Relaxed crystal structures

HoInS3 (R32), relaxed in r2SCAN+rVV10:
{"group": "R32", "cell": {"a": 6.696, "c": 18.09}, "sites": [["Ho", "6c", 0, 0, 0.1021], ["In", "6c", 0, 0, 0.3981], ["S", "9d", 0.3106, 0, 0], ["S", "9e", 0.7061, 0, 0.5]]}

KHoS2 (I4/mcm), relaxed in r2SCAN+rVV10:
{"group": "I4/mcm", "cell": {"a": 7.676, "c": 7.098}, "sites": [["K", "4a", 0, 0, 0.25], ["Ho", "4b", 0, 0.5, 0.25], ["S", "8h", 0.1764, 0.6764, 0]]}

HoAlS3 (R32), relaxed in r2SCAN+rVV10:
{"group": "R32", "cell": {"a": 6.455, "c": 17.311}, "sites": [["Ho", "6c", 0, 0, 0.1008], ["Al", "6c", 0, 0, 0.4011], ["S", "9d", 0.3349, 0, 0], ["S", "9e", 0.7225, 0, 0.5]]}

Ho2S3 (C2/m), relaxed in r2SCAN+rVV10:
{"group": "C2/m", "cell": {"a": 14.76, "b": 3.952, "c": 8.879, "beta": 105.97}, "sites": [["Ho", "4i", 0.1406, 0, 0.8291], ["Ho", "4i", 0.3453, 0, 0.6685], ["S", "4i", 0.2129, 0, 0.1486], ["S", "4i", 0.5253, 0, 0.8133], ["S", "4i", 0.8494, 0, 0.4712]]}
